Relaxed point defects in ZnP2 (P21/c)

Each is one defect in a periodic cell, named by the atoms that it adds and removes. Nearby atoms may have rearranged, and its site needn't be the most stable one. Unless it was free, the lattice is the bulk crystal's, which may come from another functional.

One interstitial C atom (CP32Zn16, charge +2), loosely relaxed in r2SCAN:
49
Lattice="7.1992 0 7.3583 1.6121 7.2645 -7.3586 -1.6121 7.2645 7.3586" pbc="T T T"
P 1.619 5.518 -4.368
Zn 1.781 9.106 -4.418
P 3.05 7.161 -4.189
Zn 3.954 6.568 -2.058
P 5.923 7.724 -1.621
P 0.869 12.699 -0.871
Zn 0.963 1.892 -0.727
Zn 0.962 9.101 -0.739
P 2.39 3.744 -0.489
P 0.978 5.424 -0.505
P 2.253 11.051 -0.537
P 2.302 7.183 -0.42
P 6.724 7.393 0.421
C 0.132 5.284 0.972
P 3.07 6.758 1.592
Zn 3.222 4.36 1.674
Zn 3.041 11.609 1.658
P 5.151 3.199 2.136
Zn 5.01 7.882 2.067
P 4.905 10.245 2.146
P 0.282 5.471 2.668
Zn 0.132 9.058 2.915
P 1.553 7.193 3.114
P 1.515 3.755 3.266
P 1.334 11.068 3.253
P 5.902 10.81 4.059
P 5.893 3.532 4.179
P 5.818 7.398 4.282
P 7.161 9.091 4.474
Zn 7.153 5.492 4.703
P 2.174 11.461 5.249
P 2.188 4.194 5.308
Zn 2.284 6.599 5.331
Zn 4.061 2.84 5.638
P 4.165 7.964 5.643
Zn 4.157 10.352 5.693
P 0.567 7.156 6.928
P 4.781 7.6 7.682
P 4.707 3.36 7.912
Zn 5.452 5.483 7.928
P 5.039 10.824 7.906
P 6.324 9.087 8.128
Zn 6.409 12.717 8.147
P 6.31 1.912 8.178
P 1.322 6.756 8.968
Zn 3.177 8.11 9.434
P 4.211 7.391 11.529
Zn 5.649 5.495 11.59
P 5.561 9.063 11.849

One interstitial C atom (CP32Zn16, charge +4), loosely relaxed in r2SCAN:
49
Lattice="7.1992 0 7.3583 1.6121 7.2645 -7.3586 -1.6121 7.2645 7.3586" pbc="T T T"
Zn 1.937 9.031 -4.498
P 1.672 5.41 -4.426
P 3.036 7.052 -4.054
Zn 3.921 6.507 -1.985
P 5.793 7.762 -1.692
Zn 1.041 2.133 -1.054
P 0.946 5.484 -0.83
Zn 0.888 9.149 -0.84
P 0.758 12.729 -0.725
P 2.36 3.867 -0.586
P 2.204 7.212 -0.458
P 2.178 11.112 -0.503
P 6.352 7.121 0.349
P 7.696 8.709 0.698
C 0.549 1.247 0.788
P 2.929 6.751 1.568
Zn 3.119 11.593 1.645
Zn 3.143 4.366 1.655
P 5.008 3.039 2.045
P 5.069 10.348 2.041
Zn 4.801 7.989 2.061
P 0.076 5.442 2.914
Zn 0.086 9.034 2.87
P 1.423 7.141 3.097
P 1.417 3.783 3.282
P 1.37 10.982 3.251
P 5.782 3.472 4.068
P 5.879 10.72 4.068
P 5.785 7.377 4.159
P 7.217 9.037 4.328
Zn 7.026 5.429 4.424
Zn 2.592 6.444 5.02
P 2.261 11.431 5.228
P 2.146 4.181 5.34
Zn 4.084 2.896 5.712
P 4.3 7.775 5.74
Zn 4.149 10.159 5.682
P 0.048 7.34 7.422
P 5.013 7.294 7.774
P 5.054 3.38 7.901
P 4.951 10.655 7.896
Zn 6.35 5.368 8.097
P 6.342 9.002 8.092
Zn 6.183 12.56 8.174
P 1.313 6.727 9.112
Zn 3.286 7.939 9.368
P 4.124 7.354 11.547
P 5.487 9.047 11.74
Zn 5.449 5.455 11.784

One interstitial C atom (CP32Zn16), loosely relaxed in r2SCAN:
49
Lattice="7.1992 0 7.3583 1.6121 7.2645 -7.3586 -1.6121 7.2645 7.3586" pbc="T T T"
Zn 1.729 9.11 -4.464
P 1.623 5.521 -4.364
P 3.048 7.176 -4.194
Zn 3.959 6.577 -2.054
P 5.941 7.72 -1.624
P 0.868 12.699 -0.871
Zn 0.917 1.904 -0.761
Zn 0.928 9.11 -0.755
P 2.373 3.753 -0.506
P 0.98 5.456 -0.476
P 2.253 11.051 -0.529
P 2.322 7.2 -0.41
P 6.721 7.425 0.435
C 0.154 5.224 0.985
P 3.074 6.753 1.617
Zn 3.189 4.343 1.676
Zn 3.054 11.604 1.66
P 5.142 3.201 2.144
Zn 5.018 7.879 2.08
P 4.931 10.254 2.151
P 0.279 5.483 2.661
Zn 0.103 9.051 2.889
P 1.546 7.195 3.144
P 1.34 11.064 3.247
P 1.491 3.759 3.281
P 5.897 10.787 4.076
P 5.896 3.508 4.194
P 5.807 7.388 4.281
P 7.203 9.063 4.462
Zn 7.151 5.487 4.722
P 2.178 11.458 5.247
P 2.193 4.18 5.313
Zn 2.293 6.597 5.339
Zn 4.069 2.835 5.655
P 4.184 7.949 5.674
Zn 4.175 10.347 5.689
P 0.561 7.166 6.917
P 4.789 7.601 7.725
P 4.69 3.372 7.876
Zn 5.465 5.476 7.944
P 5.019 10.829 7.908
P 6.342 1.958 8.131
P 6.345 9.107 8.118
Zn 6.387 12.733 8.146
P 1.317 6.76 8.961
Zn 3.19 8.108 9.428
P 4.211 7.387 11.514
Zn 5.643 5.481 11.576
P 5.594 9.043 11.821

One interstitial C atom (CP32Zn16, charge +1, atomic moments summing to 0.6 μB), loosely relaxed in r2SCAN:
49
Lattice="7.1992 0 7.3583 1.6121 7.2645 -7.3586 -1.6121 7.2645 7.3586" pbc="T T T"
P 1.619 5.517 -4.364
Zn 1.747 9.094 -4.44
P 3.051 7.163 -4.189
Zn 3.951 6.573 -2.049
P 5.929 7.726 -1.62
P 0.867 12.698 -0.874
Zn 0.945 1.9 -0.742
Zn 0.934 9.11 -0.74
P 2.391 3.743 -0.491
P 0.986 5.432 -0.499
P 2.253 11.051 -0.533
P 2.302 7.195 -0.4
P 6.73 7.415 0.424
C 0.142 5.29 0.98
P 3.085 6.753 1.607
Zn 3.213 4.347 1.68
Zn 3.05 11.607 1.66
P 5.151 3.197 2.141
Zn 5.026 7.893 2.067
P 4.931 10.263 2.142
P 0.28 5.47 2.678
Zn 0.104 9.053 2.906
P 1.549 7.194 3.114
P 1.506 3.742 3.265
P 1.336 11.062 3.25
P 5.892 10.789 4.076
P 5.893 3.513 4.189
P 5.812 7.394 4.273
P 7.188 9.073 4.473
Zn 7.143 5.487 4.706
P 2.175 11.46 5.248
P 2.184 4.188 5.303
Zn 2.287 6.598 5.329
Zn 4.065 2.842 5.643
P 4.177 7.952 5.655
Zn 4.166 10.347 5.696
P 0.565 7.159 6.919
P 4.778 7.608 7.705
P 4.712 3.37 7.884
Zn 5.457 5.491 7.93
P 5.029 10.827 7.908
P 6.336 9.099 8.129
Zn 6.398 12.727 8.146
P 6.339 1.939 8.152
P 1.317 6.758 8.963
Zn 3.182 8.109 9.43
P 4.203 7.389 11.519
Zn 5.631 5.483 11.585
P 5.577 9.046 11.844

One interstitial C atom (CP32Zn16, charge +3, atomic moments summing to 0.6 μB), loosely relaxed in r2SCAN:
49
Lattice="7.1992 0 7.3583 1.6121 7.2645 -7.3586 -1.6121 7.2645 7.3586" pbc="T T T"
Zn 1.958 9.027 -4.497
P 1.661 5.42 -4.434
P 3.048 7.041 -4.064
Zn 3.899 6.508 -1.983
P 5.784 7.758 -1.693
Zn 1.035 2.136 -1.042
Zn 0.886 9.151 -0.853
P 0.916 5.464 -0.824
P 0.745 12.718 -0.736
P 2.36 3.868 -0.565
P 2.185 7.199 -0.459
P 2.182 11.113 -0.506
P 6.354 7.12 0.347
P 7.698 8.707 0.702
C 0.549 1.237 0.8
P 2.91 6.758 1.572
Zn 3.102 11.583 1.643
Zn 3.144 4.369 1.655
P 5.064 10.35 2.038
P 5.016 3.048 2.051
Zn 4.797 7.987 2.061
P 0.066 5.442 2.913
Zn 0.076 9.043 2.877
P 1.413 7.143 3.116
P 1.379 10.99 3.243
P 1.429 3.79 3.279
P 5.779 3.474 4.078
P 5.877 10.722 4.06
P 5.794 7.378 4.155
P 7.227 9.042 4.312
Zn 7.049 5.431 4.429
Zn 2.592 6.448 5.027
P 2.241 11.427 5.231
P 2.144 4.18 5.339
Zn 4.088 2.899 5.706
P 4.314 7.775 5.745
Zn 4.147 10.165 5.68
P 0.044 7.336 7.406
P 5.036 7.302 7.78
P 5.051 3.374 7.901
P 4.943 10.656 7.883
Zn 6.363 5.355 8.105
P 6.362 9.023 8.093
Zn 6.197 12.553 8.172
P 1.318 6.723 9.094
Zn 3.295 7.942 9.363
P 4.123 7.354 11.553
P 5.488 9.044 11.749
Zn 5.466 5.461 11.784
